Relaxed structures: P-6m2 WN(0001) on Fm-3m CaF2(111)

7 cells of WN(0001) on 4 of CaF2(111), with [1-540] along [10-1]; the film is strained by +2.0% and +2.0% in the plane and −1.3% along its normal. The learned potential PET-MAD placed the film on the substrate, for up to three pairs of terminations. DFT then relaxed up to 6 Å on each side of the interface, with the rest of the substrate held and the rest of the film rigid, and the same atoms of each slab alone.

The interface (24 Ca, 48 F, 28 N and 28 W atoms), relaxed in r2SCAN+rVV10:
128
Lattice="7.6747 0 0 -3.8374 6.6465 0 0 0 43.2" pbc="T T F"
F 0.004 0.002 6.955
F 3.842 0.002 6.955
F -1.914 3.325 6.955
F 1.923 3.325 6.955
Ca 1.921 1.106 7.763
Ca 5.758 1.106 7.763
Ca 0.002 4.429 7.763
Ca 3.839 4.429 7.763
F 0.004 2.216 8.554
F 3.842 2.216 8.554
F -1.914 5.539 8.554
F 1.923 5.539 8.554
F 1.919 1.107 10.096
F 5.756 1.107 10.096
F 0 4.431 10.096
F 3.838 4.431 10.096
Ca -0.004 2.215 10.88
Ca 3.834 2.215 10.88
Ca -1.922 5.538 10.88
Ca 1.915 5.538 10.88
F 1.919 3.322 11.668
F 5.756 3.322 11.668
F 0 6.645 11.668
F 3.838 6.645 11.668
F 0 2.216 13.24
F 3.837 2.216 13.24
F -1.919 5.539 13.24
F 1.919 5.539 13.24
Ca 0 0 14.023
Ca 3.837 0 14.023
Ca -1.919 3.323 14.023
Ca 1.919 3.323 14.023
F 1.919 1.108 14.806
F 5.756 1.108 14.806
F 0 4.431 14.806
F 3.837 4.431 14.806
F 0 0 16.373
F 3.837 0 16.373
F -1.919 3.323 16.373
F 1.919 3.323 16.373
Ca 1.919 1.108 17.156
Ca 5.756 1.108 17.156
Ca 0 4.431 17.156
Ca 3.837 4.431 17.156
F 0 2.216 17.94
F 3.837 2.216 17.94
F -1.919 5.539 17.94
F 1.919 5.539 17.94
F 1.919 1.107 19.512
F 5.748 1.081 19.494
F 0.026 4.44 19.496
F 3.818 4.452 19.496
Ca 0.012 2.23 20.274
Ca 3.843 2.199 20.272
Ca -1.936 5.543 20.274
Ca 1.918 5.54 20.296
F -1.918 3.321 20.935
F 7.619 0.034 21.113
F 1.97 3.353 21.109
F 0.001 6.589 21.115
F 3.994 2.164 22.562
F -0.027 2.39 22.565
F -2.058 5.428 22.556
F 1.918 5.536 22.823
Ca -1.918 3.326 23.279
Ca 1.939 3.277 23.447
Ca 0.028 0.032 23.45
Ca 3.802 0.015 23.453
F 1.92 1.103 23.537
F 6.052 1.379 24.372
F 3.92 4.034 24.376
F -0.404 4.574 24.381
W 6.248 1.697 26.5
W 4.08 3.717 26.5
W -0.756 4.584 26.502
W 3.503 0.766 26.744
W 1.416 2.674 26.743
W 1.915 5.549 26.721
W -3.031 6.549 26.742
N 4.691 2.135 27.943
N -0.364 3.018 27.948
N -2.434 4.843 27.94
N 6.787 0.273 28.025
N 2.575 3.966 28.024
N 0.21 5.76 28.028
N 1.905 1.111 28.152
W 3.603 0.805 29.382
W 6.277 1.815 29.396
W 1.33 2.737 29.378
W 4.167 3.634 29.4
W -0.88 4.553 29.402
W 1.912 5.553 29.388
W -3.05 6.452 29.387
N 6.845 0.162 30.844
N 4.645 2.054 30.837
N -0.269 3.017 30.841
N 2.451 3.964 30.843
N -2.484 4.928 30.84
N 0.27 5.871 30.844
N 1.91 1.118 30.869
W 3.553 0.801 32.244
W 6.294 1.75 32.244
W 1.361 2.7 32.244
W 4.102 3.649 32.244
W -0.832 4.599 32.244
W 1.909 5.548 32.244
W -3.025 6.498 32.244
N 6.843 0.168 33.585
N 1.909 1.118 33.585
N 4.65 2.067 33.585
N -0.284 3.017 33.585
N 2.457 3.966 33.585
N -2.477 4.916 33.585
N 0.265 5.865 33.585
W 3.554 0.803 35.136
W 6.295 1.753 35.136
W 1.361 2.702 35.136
W 4.102 3.652 35.136
W -0.832 4.601 35.136
W 1.909 5.551 35.136
W -3.025 6.5 35.136
N 6.84 0.172 36.238
N 1.906 1.122 36.238
N 4.647 2.071 36.238
N -0.286 3.021 36.238
N 2.455 3.97 36.238
N -2.479 4.92 36.238
N 0.262 5.869 36.238

The strained slab of P-6m2 WN(0001) alone (28 N and 28 W atoms), relaxed in r2SCAN+rVV10:
56
Lattice="7.6747 0 0 -3.8374 6.6465 0 0 0 23.04" pbc="T T F"
W 3.548 0.797 6.728
W 6.289 1.746 6.728
W 1.355 2.696 6.728
W 4.096 3.645 6.728
W -0.838 4.595 6.728
W 1.904 5.544 6.728
W -3.03 6.494 6.728
N 6.837 0.165 8.114
N 1.903 1.114 8.113
N 4.644 2.064 8.114
N -0.289 3.013 8.114
N 2.451 3.963 8.114
N -2.482 4.912 8.114
N 0.259 5.862 8.114
W 3.54 0.801 9.489
W 6.281 1.751 9.489
W 1.347 2.7 9.489
W 4.088 3.65 9.489
W -0.845 4.599 9.489
W 1.895 5.549 9.489
W -3.038 6.498 9.489
N 6.827 0.168 10.925
N 1.893 1.117 10.925
N 4.634 2.067 10.925
N -0.3 3.016 10.925
N 2.441 3.966 10.926
N -2.493 4.915 10.925
N 0.249 5.865 10.926
W 3.534 0.804 12.332
W 6.275 1.754 12.332
W 1.341 2.704 12.332
W 4.082 3.653 12.332
W -0.851 4.603 12.332
W 1.89 5.552 12.332
W -3.044 6.502 12.332
N 6.824 0.172 13.672
N 1.89 1.122 13.672
N 4.631 2.071 13.672
N -0.303 3.021 13.672
N 2.438 3.97 13.672
N -2.496 4.92 13.672
N 0.245 5.869 13.672
W 3.535 0.807 15.224
W 6.275 1.757 15.224
W 1.342 2.706 15.224
W 4.083 3.656 15.224
W -0.851 4.605 15.224
W 1.89 5.555 15.224
W -3.044 6.504 15.224
N 6.821 0.176 16.325
N 1.887 1.126 16.325
N 4.628 2.075 16.325
N -0.306 3.025 16.325
N 2.435 3.974 16.325
N -2.498 4.924 16.325
N 0.243 5.873 16.325

The interface (24 Ca, 48 F, 28 N and 28 W atoms), relaxed in r2SCAN+rVV10:
128
Lattice="7.6747 0 0 -3.8374 6.6465 0 0 0 43.2" pbc="T T F"
F 0.004 0.002 6.966
F 3.842 0.002 6.966
F -1.914 3.325 6.966
F 1.923 3.325 6.966
Ca 1.921 1.106 7.775
Ca 5.758 1.106 7.775
Ca 0.002 4.429 7.775
Ca 3.839 4.429 7.775
F 0.004 2.216 8.565
F 3.842 2.216 8.565
F -1.914 5.539 8.565
F 1.923 5.539 8.565
F 1.919 1.107 10.107
F 5.756 1.107 10.107
F 0 4.431 10.107
F 3.838 4.431 10.107
Ca -0.004 2.215 10.892
Ca 3.834 2.215 10.892
Ca -1.922 5.538 10.892
Ca 1.915 5.538 10.892
F 1.919 3.322 11.68
F 5.756 3.322 11.68
F 0 6.645 11.68
F 3.838 6.645 11.68
F 0 2.216 13.251
F 3.837 2.216 13.251
F -1.919 5.539 13.251
F 1.919 5.539 13.251
Ca 0 0 14.034
Ca 3.837 0 14.034
Ca -1.919 3.323 14.034
Ca 1.919 3.323 14.034
F 1.919 1.108 14.818
F 5.756 1.108 14.818
F 0 4.431 14.818
F 3.837 4.431 14.818
F 0 0 16.384
F 3.837 0 16.384
F -1.919 3.323 16.384
F 1.919 3.323 16.384
Ca 1.919 1.108 17.168
Ca 5.756 1.108 17.168
Ca 0 4.431 17.168
Ca 3.837 4.431 17.168
F 0 2.216 17.951
F 3.837 2.216 17.951
F -1.919 5.539 17.951
F 1.919 5.539 17.951
F 1.918 1.108 19.511
F 5.755 1.108 19.511
F -0.001 4.432 19.511
F 3.837 4.431 19.512
Ca -0.001 2.216 20.296
Ca 3.836 2.215 20.296
Ca -1.918 5.539 20.295
Ca 1.917 5.54 20.295
F 0 0.002 21.075
F 3.836 0 21.079
F 1.915 3.324 21.075
F 5.756 3.321 21.075
F -0.001 2.216 22.624
F 3.832 2.223 22.617
F -1.924 5.533 22.617
F 1.925 5.539 22.616
Ca 1.922 3.327 23.402
Ca 5.751 3.328 23.403
Ca -0.002 6.646 23.416
Ca 3.835 6.641 23.4
F 1.919 1.091 24.144
F 5.739 1.117 24.144
F 0.013 4.441 24.153
F 3.835 4.431 24.167
N 4.334 2.787 26.639
N 2.13 4.686 26.637
N -2.797 5.646 26.64
N -0.056 6.589 26.62
N 6.528 0.889 26.658
N 1.586 1.846 26.659
N -0.609 3.736 26.654
W 3.235 1.526 27.731
W 5.973 2.471 27.747
W 1.039 3.423 27.745
W 3.782 4.371 27.746
W -1.156 5.322 27.728
W 1.591 6.268 27.724
W 0.495 0.574 27.75
N 6.525 0.89 29.277
N 1.589 1.84 29.278
N 4.331 2.787 29.265
N -0.602 3.737 29.275
N 2.137 4.688 29.265
N -2.794 5.638 29.266
N -0.054 6.587 29.255
W 0.498 0.571 30.63
W 3.239 1.52 30.623
W 5.98 2.471 30.628
W 1.046 3.421 30.628
W 3.787 4.37 30.623
W -1.146 5.321 30.622
W 1.593 6.269 30.622
N 6.532 0.886 32.022
N 1.598 1.835 32.022
N 4.339 2.785 32.022
N -0.594 3.734 32.022
N 2.146 4.684 32.022
N -2.787 5.633 32.022
N -0.046 6.583 32.022
W 0.504 0.576 33.474
W 3.245 1.526 33.474
W 5.986 2.475 33.474
W 1.052 3.424 33.474
W 3.793 4.374 33.474
W -1.141 5.324 33.474
W 1.6 6.273 33.474
N 6.532 0.891 34.816
N 1.598 1.841 34.816
N 4.339 2.79 34.816
N -0.594 3.74 34.816
N 2.147 4.689 34.816
N -2.787 5.639 34.816
N -0.046 6.588 34.816
W 0.5 0.575 36.238
W 3.241 1.524 36.238
W 5.982 2.474 36.238
W 1.048 3.423 36.238
W 3.789 4.373 36.238
W -1.145 5.322 36.238
W 1.596 6.272 36.238

The strained slab of P-6m2 WN(0001) alone (28 N and 28 W atoms), relaxed in r2SCAN+rVV10:
56
Lattice="7.6747 0 0 -3.8374 6.6465 0 0 0 23.04" pbc="T T F"
N 6.507 0.892 6.729
N 1.573 1.842 6.728
N 4.314 2.792 6.729
N -0.62 3.741 6.729
N 2.121 4.691 6.729
N -2.813 5.64 6.728
N -0.072 6.59 6.729
W 0.478 0.575 7.819
W 3.219 1.525 7.82
W 5.96 2.474 7.821
W 1.026 3.424 7.82
W 3.767 4.373 7.819
W -1.167 5.322 7.819
W 1.574 6.272 7.821
N 6.508 0.891 9.353
N 1.575 1.84 9.353
N 4.316 2.79 9.353
N -0.618 3.739 9.353
N 2.123 4.689 9.353
N -2.811 5.638 9.353
N -0.07 6.588 9.353
W 0.481 0.573 10.709
W 3.222 1.522 10.709
W 5.963 2.472 10.709
W 1.029 3.421 10.709
W 3.77 4.371 10.709
W -1.163 5.32 10.709
W 1.577 6.27 10.709
N 6.515 0.886 12.106
N 1.581 1.836 12.106
N 4.322 2.785 12.106
N -0.611 3.735 12.106
N 2.13 4.684 12.106
N -2.804 5.634 12.106
N -0.063 6.583 12.106
W 0.487 0.577 13.558
W 3.228 1.526 13.558
W 5.969 2.476 13.558
W 1.035 3.425 13.558
W 3.776 4.375 13.558
W -1.158 5.324 13.558
W 1.583 6.274 13.558
N 6.515 0.892 14.9
N 1.582 1.841 14.9
N 4.323 2.791 14.9
N -0.611 3.74 14.9
N 2.13 4.69 14.9
N -2.804 5.639 14.9
N -0.063 6.589 14.9
W 0.483 0.575 16.322
W 3.224 1.525 16.322
W 5.965 2.474 16.322
W 1.031 3.424 16.322
W 3.772 4.373 16.322
W -1.161 5.323 16.322
W 1.58 6.272 16.322
